Relaxed structures from a DFT study of cleavage through a sheet of As on Si sites in the (111) plane of Si (Fd-3m); 1.95 As per nm² or 1 per 4 primitive cells of the plane, neutral cell, cut between atomic planes 2.36 Å apart

They can include metastable forms, forms that only their symmetry keeps from distorting, and reference structures, such as a clean host or a free molecule. Many lattices were held, and may come from another functional. Learned potentials proposed many of the starting structures, and made any amorphous part.

A slab (1 As and 47 Si atoms), relaxed in r2SCAN with the first 16 atoms held:
48
Lattice="7.6933 0 0 3.8467 6.6626 0 0 0 29" pbc="T T F"
Si 3.844 0 12.532
Si 7.691 0 12.532
Si 5.768 3.331 12.532
Si 9.614 3.331 12.532
Si 1.921 1.11 13.317
Si 5.768 1.11 13.317
Si 3.844 4.442 13.317
Si 7.691 4.442 13.317
Si 1.921 1.11 15.672
Si 5.768 1.11 15.672
Si 3.844 4.442 15.672
Si 7.691 4.442 15.672
Si 3.844 2.221 16.458
Si 7.691 2.221 16.458
Si 5.768 5.552 16.458
Si 9.614 5.552 16.458
Si 3.844 1.14 5.855
Si 7.691 1.14 5.855
Si 1.921 0.014 6.337
Si 5.768 0.015 6.34
Si 5.768 4.501 7.118
Si 9.614 4.501 7.118
Si 3.844 3.113 7.169
Si 7.691 3.113 7.169
Si 5.768 5.483 9.335
Si 9.614 5.483 9.335
Si 3.844 2.283 9.403
Si 7.691 2.283 9.403
Si 3.844 6.653 10.078
Si 7.691 6.653 10.078
Si 1.921 3.318 10.249
Si 5.768 3.318 10.25
Si 3.837 2.219 18.811
Si 7.698 2.219 18.811
Si 5.768 5.525 18.817
Si 9.614 5.548 18.828
Si 1.921 3.327 19.602
Si 5.768 3.296 19.613
Si 3.853 6.662 19.576
Si 7.682 6.662 19.576
Si 0.062 0.01 21.944
Si 3.779 0.01 21.944
Si 5.768 3.45 22.024
Si 9.614 3.353 21.954
Si 5.768 1.17 22.222
Si 3.818 4.475 22.743
Si 7.717 4.475 22.743
As 1.921 1.159 22.981

A slab (1 As and 47 Si atoms), relaxed in r2SCAN with the first 16 atoms held:
48
Lattice="7.6933 0 0 3.8467 6.6626 0 0 0 29" pbc="T T F"
Si 3.845 0 12.532
Si 7.692 0 12.532
Si 5.768 3.331 12.532
Si 9.615 3.331 12.532
Si 1.922 1.11 13.317
Si 5.768 1.11 13.317
Si 3.845 4.442 13.317
Si 7.692 4.442 13.317
Si 1.922 1.11 15.672
Si 5.768 1.11 15.672
Si 3.845 4.442 15.672
Si 7.692 4.442 15.672
Si 3.845 2.221 16.458
Si 7.692 2.221 16.458
Si 5.768 5.552 16.458
Si 9.615 5.552 16.458
Si 3.845 1.156 5.845
Si 7.692 1.156 5.844
Si 1.922 0.035 6.339
Si 5.768 0.035 6.339
Si 5.768 4.517 7.121
Si 9.615 4.517 7.121
Si 3.845 3.124 7.167
Si 7.692 3.123 7.167
Si 5.768 5.482 9.34
Si 9.615 5.482 9.34
Si 3.845 2.287 9.4
Si 7.692 2.286 9.4
Si 3.845 6.655 10.076
Si 7.692 6.656 10.076
Si 1.922 3.318 10.251
Si 5.768 3.318 10.251
Si 5.77 5.575 18.739
Si 9.613 5.575 18.739
Si 3.845 2.221 18.914
Si 7.692 2.236 18.913
Si 5.764 3.406 19.648
Si 9.619 3.406 19.648
Si 3.845 6.608 19.584
Si 7.692 6.596 19.606
Si 3.845 5.724 21.795
Si 7.692 5.737 21.831
Si 5.786 4.324 21.877
Si 9.597 4.324 21.877
Si 1.95 2.089 22.553
Si 5.74 2.089 22.553
Si 3.845 0.989 23.248
As 7.692 0.978 23.325

A slab (1 As and 47 Si atoms, net moment 3 μB), relaxed in r2SCAN with the first 16 atoms held:
48
Lattice="7.6933 0 0 3.8467 6.6626 0 0 0 29" pbc="T T F"
Si 3.844 0 12.532
Si 7.691 0 12.532
Si 5.767 3.331 12.532
Si 9.614 3.331 12.532
Si 1.921 1.11 13.317
Si 5.767 1.11 13.317
Si 3.844 4.442 13.317
Si 7.691 4.442 13.317
Si 1.921 1.11 15.672
Si 5.767 1.11 15.672
Si 3.844 4.442 15.672
Si 7.691 4.442 15.672
Si 3.844 2.221 16.458
Si 7.691 2.221 16.458
Si 5.767 5.552 16.458
Si 9.614 5.552 16.458
Si 3.844 1.143 5.853
Si 7.691 1.143 5.853
Si 1.921 0.017 6.336
Si 5.767 0.016 6.335
Si 5.767 4.503 7.119
Si 9.614 4.503 7.119
Si 3.844 3.114 7.169
Si 7.691 3.114 7.169
Si 5.767 5.482 9.337
Si 9.614 5.482 9.336
Si 3.844 2.283 9.403
Si 7.691 2.283 9.403
Si 3.844 6.653 10.077
Si 7.691 6.653 10.077
Si 1.921 3.317 10.25
Si 5.767 3.317 10.25
Si 3.846 2.224 18.809
Si 7.689 2.224 18.809
Si 5.767 5.554 18.808
Si 9.614 5.555 18.832
Si 0.006 0.007 19.594
Si 3.835 0.007 19.594
Si 1.921 3.324 19.593
Si 5.767 3.334 19.586
Si 0.034 0.026 21.957
Si 3.807 0.026 21.957
Si 1.921 3.293 21.956
Si 5.767 3.335 21.962
Si 5.767 1.11 22.641
Si 3.84 4.449 22.639
Si 7.695 4.449 22.639
As 1.921 1.115 23.003

A periodic cell of the crystal with a sheet of the guest (Si47As), relaxed in r2SCAN with its height free:
{"group": "P3m1", "cell": {"a": 7.693, "c": 18.833}, "sites": [["As", "1a", 0, 0, 0.0635], ["Si", "1a", 0, 0, 0.4379], ["Si", "1a", 0, 0, 0.5629], ["Si", "1a", 0, 0, 0.935], ["Si", "1b", "1/3", "2/3", 0.2711], ["Si", "1b", "1/3", "2/3", 0.3965], ["Si", "1b", "1/3", "2/3", 0.771], ["Si", "1b", "1/3", "2/3", 0.8958], ["Si", "1c", "2/3", "1/3", 0.105], ["Si", "1c", "2/3", "1/3", 0.2298], ["Si", "1c", "2/3", "1/3", 0.6048], ["Si", "1c", "2/3", "1/3", 0.73], ["Si", "3d", 0.0008, 0.5004, 0.9374], ["Si", "3d", 0.1664, 0.3328, 0.2304], ["Si", "3d", 0.1666, 0.3332, 0.6045], ["Si", "3d", 0.1667, 0.3335, 0.7295], ["Si", "3d", 0.1724, 0.3447, 0.1058], ["Si", "3d", 0.3326, 0.1663, 0.7711], ["Si", "3d", 0.3333, 0.1666, 0.3965], ["Si", "3d", 0.3339, 0.1669, 0.2714], ["Si", "3d", 0.3349, 0.1675, 0.8963], ["Si", "3d", 0.5, 0, 0.563], ["Si", "3d", 0.5, 0, 0.4379], ["Si", "3d", 0.5013, 0.0026, 0.0619]]}
